Relaxed point defects in Ta2TeSnO10 (P1)

Each is one defect in a periodic cell, named by the atoms that it adds and removes. Nearby atoms may have rearranged, and its site needn't be the most stable one. Unless it was free, the lattice is the bulk crystal's, which may come from another functional.

One O vacancy (O59Sn6Ta12Te6), relaxed in r2SCAN:
83
Lattice="7.3074 -4.9424 5.3143 -2.3793 -8.6643 -5.2977 -2.3852 -16.4004 -21.233" pbc="T T T"
O -3.013 -24.012 -23.329
O -3.039 -21.469 -22.055
O -1.227 -23.279 -21.2
O -2.906 -18.74 -21.149
Sn -3.062 -20.522 -20.155
O 0.605 -25.088 -19.983
O -1.066 -20.538 -19.995
O 2.515 -27.073 -18.857
O 0.871 -22.511 -18.863
O -0.771 -18.016 -18.847
O 2.602 -24.404 -17.982
O 1.005 -19.864 -17.979
O -3.101 -17.173 -17.38
Ta 0.486 -21.699 -17.259
Ta -1.223 -17.201 -17.258
O 1.011 -17.36 -16.764
O 2.641 -21.876 -16.724
O -1.173 -18.797 -16.199
O 2.794 -19.146 -15.794
O 0.613 -20.792 -15.367
O -1.043 -16.254 -15.427
Sn 0.991 -16.401 -14.905
Sn 2.651 -20.931 -14.832
O 4.655 -20.949 -14.638
Ta -2.561 -15.201 -14.588
O 2.269 -22.806 -13.972
O 0.614 -18.28 -13.968
O -0.992 -13.743 -13.918
O 0.87 -15.52 -13.149
O -0.861 -10.986 -13.069
O 2.453 -20.062 -13.046
O -1.926 -15.891 -12.769
Te 1.197 -18.944 -12.226
Te -0.328 -14.417 -12.203
O 2.575 -17.589 -12.06
O 1.016 -12.941 -12.121
Ta 4.459 -17.621 -11.945
O -2.013 -13.148 -11.406
O 4.515 -19.206 -10.901
O 2.806 -14.66 -10.907
O -1.724 -10.462 -10.522
O 4.591 -16.665 -10.084
Sn -1.896 -12.254 -9.563
O 1.71 -16.779 -9.439
O 0.126 -12.366 -9.424
Ta 3.087 -15.573 -9.315
Ta 1.451 -11.102 -9.325
O 3.687 -18.843 -8.263
O 2.04 -14.3 -8.263
O 0.384 -9.877 -8.235
O 3.765 -16.169 -7.389
O 2.156 -11.664 -7.377
Te 5.202 -14.813 -6.913
O -1.906 -8.988 -6.731
Ta -0.023 -8.987 -6.684
Ta 1.622 -13.541 -6.634
O 3.804 -13.655 -6.141
O 2.193 -9.065 -6.138
O 0.063 -10.559 -5.535
O 3.909 -10.907 -5.218
O 1.777 -12.614 -4.768
O 0.237 -7.963 -4.822
Sn 3.804 -12.718 -4.242
Sn 2.133 -8.386 -4.161
O 5.797 -12.72 -4.087
Ta -1.366 -6.966 -4.01
O 0.19 -5.519 -3.379
O 3.475 -14.607 -3.338
O 1.839 -10.159 -3.321
O 2.028 -7.25 -2.547
O 3.662 -11.884 -2.432
O 0.356 -2.793 -2.449
Te 0.748 -6.198 -1.63
Te 2.447 -10.771 -1.549
O 2.116 -4.833 -1.455
O 3.771 -9.391 -1.445
Ta 5.722 -9.404 -1.328
O 5.648 -11.045 -0.306
O 4.025 -6.48 -0.313
O 5.751 -8.445 0.567
Ta 4.267 -7.395 1.307
Ta 2.641 -2.889 1.316
Te 6.408 -6.631 3.709
